Relaxed surfaces of ThZnO3 (Pnma)

Miller indices refer to the conventional cell with roughly a = 5.8 Å, b = 7.9 Å, c = 5.4 Å. A slab's termination, or an adsorbate's site, needn't be the most stable one. Unless it was free, the lattice is the bulk crystal's, which may come from another functional.

A (100) slab (24 O, 8 Th and 8 Zn atoms), relaxed in r2SCAN:
40
Lattice="5.4288 0 0 0 7.7761 0 0 0 26.7092" pbc="T T F"
O 0.811 4.047 8.051
O 0.811 7.617 8.051
Th 0.068 1.944 8.592
O 3.352 5.832 8.608
Zn 2.612 4.055 9.007
Zn 2.612 7.609 9.007
O 2.269 1.944 9.071
Th 0.04 5.832 9.247
O 4.401 0.499 10.01
O 4.401 3.389 10.01
O 1.759 4.337 10.835
O 1.759 7.327 10.835
Th 2.891 1.944 11.395
O 4.772 5.832 11.54
Zn 0.024 3.923 11.856
Zn 0.024 7.741 11.856
O 0.667 1.944 12.06
Th 2.632 5.832 12.38
O 3.76 0.476 12.977
O 3.76 3.413 12.977
O 1.045 4.364 13.733
O 1.045 7.301 13.733
Th 5.346 1.944 14.33
O 3.382 5.832 14.649
Zn 2.739 0.035 14.853
Zn 2.739 3.853 14.853
O 2.057 1.944 15.169
Th 0.176 5.832 15.314
O 4.473 0.449 15.874
O 4.473 3.439 15.874
O 1.687 4.387 16.699
O 1.687 7.277 16.699
Th 2.755 1.944 17.462
O 4.984 5.832 17.639
Zn 5.327 0.167 17.702
Zn 5.327 3.721 17.702
O 0.638 1.944 18.102
Th 2.782 5.832 18.117
O 3.525 0.159 18.658
O 3.525 3.729 18.658

A (121) slab (48 O, 16 Th and 16 Zn atoms), relaxed in r2SCAN with the first 32 atoms held:
80
Lattice="8.0486 0 0 -0.7252 11.1679 0 0 0 26.3468" pbc="T T F"
O 6.346 2.587 11.066
Th 6.303 0.044 11.489
Th 1.392 11.085 11.612
Zn 0.363 2.538 11.778
Zn 4.387 2.538 11.778
O 6.09 7.409 11.806
Zn 0 8.122 11.778
Zn 4.024 8.122 11.778
O 1.959 8.834 11.75
Th 6.656 5.158 11.945
Th 2.471 5.032 12.067
O 2.428 2.488 12.49
O 4.641 4.372 12.707
O 0.01 0.771 12.828
O 0.715 6.348 12.835
O 4.669 9.7 12.955
O 7.767 3.667 13.391
O 5.102 1.427 13.519
O 3.672 7.019 13.512
O -0.254 8.994 13.64
O 1.959 10.878 13.857
Th 1.916 8.335 14.28
Th 5.779 8.208 14.402
O 6.346 5.958 14.541
O 2.428 4.532 14.596
Zn 0.363 5.245 14.569
Zn 4.387 5.245 14.569
Zn 0 10.829 14.569
Zn 4.024 10.829 14.569
Th 2.995 2.281 14.735
Th 6.858 2.155 14.858
O 6.09 10.78 15.28
O 3.978 1.967 7.968
O 7.236 9.356 7.955
O -0.136 3.5 8.07
O 4.201 7.332 8.181
O 2.153 5.178 8.366
Th 2.053 2.977 8.719
Zn 4.271 0.211 8.931
Th 5.936 2.842 8.878
Zn -0.424 10.901 8.94
Zn 0.209 5.305 9.024
O 6.297 0.592 9.105
Zn 4.018 5.554 9.104
O 1.935 10.32 9.096
Th 6.142 8.053 9.203
Th 2.334 8.15 9.2
O 6.08 5.287 9.543
O 0.283 7.142 9.756
O 0.994 1.323 9.985
O 3.746 3.72 10.105
O 4.425 9.263 10.131
O 3.279 6.602 10.683
O 0.704 4.25 10.759
O 7.387 9.87 10.782
O 4.109 0.756 10.91
O 1.004 1.443 15.437
O 5.048 3.497 15.565
O 3.683 9.117 15.588
O 1.108 6.765 15.664
O -0.039 4.103 16.216
O 0.641 9.647 16.242
O 4.118 0.876 16.362
O 4.104 6.225 16.59
O 6.355 8.079 16.804
Th 2.052 5.216 17.147
Th 6.294 5.313 17.144
O 6.863 1.607 17.242
Zn 0.369 7.813 17.243
O 2.452 3.047 17.251
Zn 4.177 8.062 17.323
Zn 0.841 1.987 17.416
Zn 4.811 2.466 17.406
Th 6.499 10.524 17.468
Th 2.334 10.389 17.628
O 2.234 8.189 17.981
O 0.186 6.034 18.166
O 4.523 9.866 18.277
O 1.134 0.231 18.379
O 5.199 4.011 18.391

A (021) slab (48 O, 16 Th and 16 Zn atoms), relaxed in r2SCAN with the first 34 atoms held:
80
Lattice="5.9421 0 0 0 13.3549 0 0 0 29.069" pbc="T T F"
Th 0.485 3.55 12.094
Zn 0 0.114 12.164
Zn 0 6.792 12.164
Th 5.457 10.033 12.233
O 1.883 5.7 12.359
O 2.706 2.912 12.551
O 4.854 5.122 12.774
O 1.883 12.932 13.134
O 5.677 1.787 13.357
O 4.854 12.354 13.549
Zn 2.971 4.585 13.744
Th 2.486 8.021 13.675
Zn 2.971 11.262 13.744
Th 3.456 1.149 13.814
O 1.088 10.171 13.94
O 0.265 7.382 14.132
O 4.059 9.592 14.354
O 1.088 4.048 14.715
O 3.236 6.258 14.937
O 4.059 3.47 15.129
Zn 0 2.378 15.325
Zn 0 9.055 15.325
Th 0.485 12.491 15.255
Th 5.457 5.62 15.394
O 1.883 1.287 15.52
O 2.706 11.853 15.712
O 4.854 0.708 15.935
O 1.883 8.519 16.295
O 5.677 10.729 16.518
O 4.854 7.94 16.71
Th 2.486 3.607 16.836
Zn 2.971 0.171 16.905
Zn 2.971 6.849 16.905
Th 3.456 10.09 16.975
O 5.926 2.839 7.872
O 0.968 12.767 8.611
O 4.082 12.566 8.76
Th 5.492 1.114 9.032
Zn 0.225 4.295 8.987
Zn 5.58 11.384 9.105
Th 0.727 8.119 9.156
O 2.729 7.189 9.332
O 1.89 9.973 9.3
O 5.053 9.579 9.646
O 5.673 6.075 9.711
O 1.884 3.988 10.098
Zn 3.292 8.997 10.291
Th 2.463 12.297 10.276
O 4.766 3.465 10.423
Zn 2.95 2.335 10.672
Th 3.487 5.543 10.667
O 1.063 1.3 10.752
O 3.983 0.719 11.042
O 0.227 11.791 11.07
O 1.009 8.325 11.486
O 3.269 10.578 11.755
O 4.065 7.785 11.888
O 1.094 5.856 17.181
O 0.298 3.062 17.314
O 3.98 5.316 17.583
O 3.198 1.849 17.999
O 1.012 12.922 18.027
O 4.034 12.34 18.317
Th 0.516 8.097 18.402
Zn 5.921 11.305 18.397
O 1.795 10.176 18.646
Th 5.434 1.343 18.793
Zn 0.321 4.643 18.778
O 4.855 9.652 18.971
O 2.082 4.061 19.423
O 2.702 7.565 19.358
O 5.7 6.452 19.737
O 4.861 3.668 19.769
Th 3.698 5.522 19.913
Zn 2.609 2.257 19.964
Th 2.521 12.527 20.037
Zn 3.196 9.345 20.082
O 1.11 1.074 20.309
O 3.939 0.874 20.458
O 2.955 10.801 21.197
